Relaxed surfaces of C2Hf2Be (R3m)

Miller indices refer to the conventional cell with roughly a = 3.2 Å, c = 17.8 Å. A slab's termination, or an adsorbate's site, needn't be the most stable one. Unless it was free, the lattice is the bulk crystal's, which may come from another functional.

A (0001) slab (3 Be, 6 C and 6 Hf atoms), relaxed in r2SCAN with the first 8 atoms held:
15
Lattice="3.2222 0 0 -1.6111 2.7905 0 0 0 31.6804" pbc="T T F"
C 0 0 11.785
Be 1.611 0.93 11.894
Hf 0 1.86 13.643
C 0 0 14.965
Hf 1.611 0.93 16.23
C 0 1.86 17.928
Be 0 0 18.037
Hf 1.611 0.93 19.787
Hf 0 0 7.559
C 1.611 0.93 8.77
Hf 0 1.86 10.111
C 0 1.86 21.068
Hf 0 0 22.441
C 1.611 0.93 23.839
Be 0 1.86 24.269

A (01-15) slab (6 Be, 12 C and 12 Hf atoms), relaxed in r2SCAN with the first 10 atoms held:
30
Lattice="3.2222 0 0 1.6111 7.7053 0 0 0 26.8001" pbc="T T F"
Be 1.611 6.812 11.95
Hf 1.611 1.064 12.264
C 3.222 2.678 12.32
Hf 1.611 4.248 12.342
C 3.222 6.164 12.626
Be 3.222 5.128 14.175
C 1.611 0.994 14.545
Hf 1.611 7.085 14.489
Hf 3.222 2.564 14.567
C 1.611 4.48 14.85
Be 3.222 2.394 7.534
C 3.222 6.054 7.774
Hf 1.611 4.475 7.857
Hf 1.612 7.578 8.017
C 1.611 1.792 8.152
Be 1.611 0.782 9.731
Hf 3.222 2.745 10.044
C 1.611 4.341 10.074
Hf 3.222 5.931 10.147
C 3.222 0.111 10.365
Be 1.611 3.449 16.4
Hf 3.222 5.381 16.701
Hf 1.611 0.872 16.801
C 1.611 7.009 16.809
C 3.222 2.817 17.096
Be 3.222 1.69 18.763
Hf 1.611 3.733 18.864
Hf 1.611 6.904 19.012
C 1.611 1.014 19.104
C 3.222 5.255 19.09

A (01-18) slab (6 Be, 12 C and 12 Hf atoms), relaxed in r2SCAN with the first 12 atoms held:
30
Lattice="3.2222 0 0 0 9.6496 0 0 0 25.4499" pbc="T T F"
Hf 0 4.737 10.844
Be 0 7.323 11.053
C 1.611 6.536 11.561
Hf 1.611 9.154 11.81
C 0 1.063 12.237
Hf 1.611 2.585 12.62
Be 1.611 5.171 12.83
C 0 4.384 13.338
Hf 0 7.002 13.587
C 1.611 8.56 14.014
Hf 0 0.434 14.397
Be 0 3.019 14.606
Be 0 1.42 7.581
C 1.611 1.399 8.173
Hf 1.611 3.815 8.335
C 0 5.337 8.564
Be 1.611 9.449 9.087
Hf 1.611 6.829 9.183
C 0 8.65 9.754
Hf 0 1.655 10.074
C 1.611 3.214 10.469
C 1.611 2.253 15.13
Hf 1.611 4.821 15.324
C 0 6.396 15.871
Hf 1.611 7.988 16.208
Be 1.611 0.794 16.472
C 0 0.086 16.66
Hf 0 2.628 17.015
C 1.611 4.131 17.62
Hf 0 5.587 17.879

A (0 1 -1 11) slab (8 Be, 16 C and 16 Hf atoms), relaxed in r2SCAN with the first 15 atoms held:
40
Lattice="3.2222 0 0 1.6111 11.9344 0 0 0 26.3146" pbc="T T F"
C 1.611 2.354 11.027
C 3.222 7.867 11.173
Hf 3.222 3.803 11.632
Hf 3.222 10.419 11.809
Be 3.222 6.328 12.224
C 1.611 11.896 12.463
C 1.611 5.475 12.61
Hf 1.611 1.41 13.069
Hf 1.611 8.026 13.246
Be 1.611 3.936 13.661
C 3.222 9.504 13.9
C 3.222 3.082 14.046
Hf 1.611 10.953 14.505
Hf 3.222 5.634 14.682
Be 3.222 1.543 15.097
Hf 3.222 5.717 7.597
Be 3.222 1.092 7.917
C 1.611 7.138 8.106
C 1.611 0.87 8.522
Hf 3.222 8.537 8.915
Hf 1.611 3.237 8.959
Be 3.222 11.115 9.171
C 3.222 4.712 9.533
C 1.611 10.205 9.717
Hf 1.611 6.169 10.245
Hf 3.222 0.864 10.404
Be 1.611 8.718 10.819
C 1.611 7.093 15.363
C 1.611 0.689 15.5
Hf 3.222 8.57 15.95
Hf 1.611 3.23 16.08
Be 3.222 11 16.604
C 1.611 10.276 16.825
C 3.222 4.683 16.863
Hf 3.222 0.795 17.433
Hf 1.611 6.302 17.47
C 3.222 7.804 18.029
Be 1.611 8.797 18.032
C 1.611 2.198 18.24
Hf 3.223 3.595 18.709
